Relaxed surfaces of Sc4Ti3O12 (R3m)

Miller indices refer to the conventional cell with roughly a = 6.6 Å, c = 17.3 Å. A slab's termination, or an adsorbate's site, needn't be the most stable one. Unless it was free, the lattice is the bulk crystal's, which may come from another functional.

A (10-11) slab (24 O, 8 Sc and 6 Ti atoms), relaxed in r2SCAN with the first 19 atoms held:
38
Lattice="6.5922 0 0 -3.2961 6.3464 0 0 0 24.7093" pbc="T T F"
O 1.534 2.781 10.362
O 5.059 2.781 10.362
Ti 1.678 0.848 10.882
Ti 4.914 0.848 10.882
Sc 3.296 3.908 10.918
Sc 0 4.071 10.885
O -1.612 5.372 11.451
O 1.612 5.372 11.451
O 3.296 1.241 11.6
O 0 1.118 11.813
O 0 3.577 12.896
O 3.296 3.855 12.948
Ti 0 1.719 13.655
Sc -1.633 4.772 13.666
Sc 1.633 4.772 13.666
O 3.296 6.247 14.235
O 0 5.846 14.316
O 1.504 2.172 14.561
O 5.088 2.172 14.561
O 3.296 1.561 7.224
O 0 2.377 7.381
Ti 3.296 0.008 8.219
Sc 1.693 2.697 8.231
Sc 4.9 2.697 8.231
O 3.296 3.899 8.75
O 0 4.609 8.747
O 1.78 0.57 9.085
O 4.812 0.57 9.085
O -1.736 4.502 15.769
O 1.736 4.502 15.769
Sc 0 5.679 16.213
Sc 3.296 5.788 16.235
Ti 1.648 2.493 16.407
Ti 4.944 2.493 16.407
O 1.646 0.641 16.763
O 4.947 0.641 16.763
O 0 2.943 17.147
O 3.296 2.834 17.159

A (10-17) slab (60 O, 20 Sc and 15 Ti atoms), relaxed in r2SCAN with the first 38 atoms held:
95
Lattice="6.5922 0 0 -3.2961 14.6324 0 0 0 26.3578" pbc="T T F"
Ti 1.618 5.86 11.24
Ti 4.974 5.86 11.24
Sc 0 13.211 11.204
Sc 3.296 13.127 11.348
O 0 6.656 11.426
O 3.296 6.733 11.66
O 0 2.525 11.821
O -1.534 11.96 11.816
O 1.534 11.96 11.816
O 3.296 2.318 12.174
Ti 3.296 8.505 12.443
Sc 1.663 1.117 12.539
Sc 4.929 1.117 12.539
O -1.792 9.482 12.711
O 1.792 9.482 12.711
O 3.296 14.602 12.743
O 0 14.379 12.915
O 1.612 5.066 12.976
O 4.981 5.066 12.976
Sc 0 3.776 13.567
Ti -1.678 11.057 13.602
Ti 1.678 11.057 13.602
Sc 3.296 3.692 13.71
O 3.296 11.854 13.789
O 0 11.93 14.022
O 1.534 2.525 14.178
O 5.059 2.525 14.178
O 3.296 7.723 14.183
O 0 7.516 14.537
Ti 0 13.703 14.805
Sc 1.633 6.314 14.902
Sc 4.959 6.314 14.902
O 1.792 0.047 15.073
O 4.8 0.047 15.073
O 3.296 5.167 15.105
O 0 4.944 15.277
O -1.685 10.264 15.338
O 1.685 10.264 15.338
O 3.296 5.817 7.419
O 0 6.545 7.485
O -1.414 13.783 7.669
O 1.414 13.783 7.669
Ti 0 12.652 7.753
Sc 1.513 5.43 8.125
Sc 5.08 5.43 8.125
O 0 3.904 8.179
O -1.681 9.351 8.375
O 1.681 9.351 8.375
O 3.296 1.423 8.678
Sc 3.296 8.147 8.729
Ti 1.693 0.544 8.846
Ti 4.9 0.544 8.846
O 0 1.412 8.924
Sc 0 8.234 8.856
O 0 12.031 9.355
O 1.743 6.855 9.517
O 4.849 6.855 9.517
O 3.296 11.842 9.774
Ti 0 3.313 9.969
O 1.52 4.315 10.18
O 5.072 4.315 10.18
Sc -1.732 10.462 10.158
Sc 1.732 10.462 10.158
O 0 9.516 10.435
O 3.296 9.173 10.532
O -1.58 14.488 10.472
O 1.58 14.488 10.472
Sc 0 8.993 15.985
Ti 1.673 1.592 16.106
Ti 4.919 1.592 16.106
Sc 3.296 9.053 16.055
O 3.296 2.411 16.244
O 0 2.464 16.436
O 0 12.866 16.514
O -1.717 7.755 16.593
O 1.717 7.755 16.593
O 3.296 12.669 16.724
Sc -1.686 11.472 17.351
Sc 1.686 11.472 17.351
Ti 0 4.141 17.525
O 0 10.274 17.516
O 1.666 0.653 17.649
O 4.926 0.653 17.649
O 1.552 5.243 17.614
O 5.041 5.243 17.614
O 3.296 10.193 17.625
Sc 3.296 13.934 18.176
Ti 1.653 6.869 18.253
Ti 4.94 6.869 18.253
Sc 0 13.976 18.251
O -1.608 12.886 18.79
O 1.608 12.886 18.79
O 0 3.417 18.999
O 3.296 7.131 19.023
O 0 7.279 18.954
